Relaxed point defects in Zr6C5 (C2/m)

Each is one defect in a periodic cell, named by the atoms that it adds and removes. Nearby atoms may have rearranged, and its site needn't be the most stable one. Unless it was free, the lattice is the bulk crystal's, which may come from another functional.

Y in place of one Zr atom (C25YZr29), relaxed in r2SCAN:
55
Lattice="-7.7243 0 5.4513 -6.7404 -5.0006 -5.4518 -13.4807 -20.0025 -10.9036" pbc="T T T"
Y -19.258 -23.344 -14.965
C -21.249 -23.343 -13.588
C -18.257 -21.614 -13.584
Zr -23.076 -23.257 -12.244
Zr -20.182 -21.733 -12.232
Zr -17.421 -19.986 -12.189
C -24.997 -23.325 -10.944
C -22.155 -21.679 -10.901
C -19.268 -19.995 -10.899
C -16.371 -18.308 -10.899
Zr -24.121 -21.735 -9.567
Zr -21.109 -20 -9.608
Zr -18.354 -18.251 -9.564
Zr -15.452 -16.743 -9.562
Zr -12.428 -15.013 -9.606
C -20.236 -18.336 -8.177
C -17.345 -16.662 -8.182
C -11.558 -13.33 -8.178
Zr -22.119 -18.252 -6.787
Zr -19.226 -16.748 -6.787
Zr -13.44 -13.256 -6.792
Zr -10.556 -11.725 -6.801
Zr -16.47 -14.999 -6.749
C -21.227 -16.643 -5.499
C -18.312 -15.005 -5.451
C -15.419 -13.315 -5.452
C -9.638 -9.998 -5.45
C -6.744 -8.326 -5.455
C -12.527 -11.685 -5.45
Zr -11.474 -9.997 -4.154
Zr -17.402 -13.259 -4.113
Zr -14.508 -11.745 -4.112
Zr -8.723 -8.263 -4.11
Zr -5.837 -6.765 -4.126
C -16.391 -11.671 -2.73
C -10.602 -8.336 -2.726
C -7.709 -6.665 -2.728
Zr -15.522 -10 -1.301
Zr -12.485 -8.267 -1.345
Zr -9.595 -6.748 -1.342
Zr -6.853 -4.998 -1.287
Zr -3.802 -3.236 -1.329
C -11.574 -6.689 -0.002
C -8.676 -5.008 0.005
C -5.787 -3.313 -0.001
C -2.892 -1.68 0.008
Zr -10.508 -5.003 1.282
Zr -7.761 -3.258 1.341
Zr -4.872 -1.738 1.347
Zr -1.853 -0.01 1.294
C -9.655 -3.336 2.718
C -6.754 -1.668 2.722
Zr -8.639 -1.752 4.103
Zr -5.884 -0.014 4.138
C -7.756 -0.056 5.405
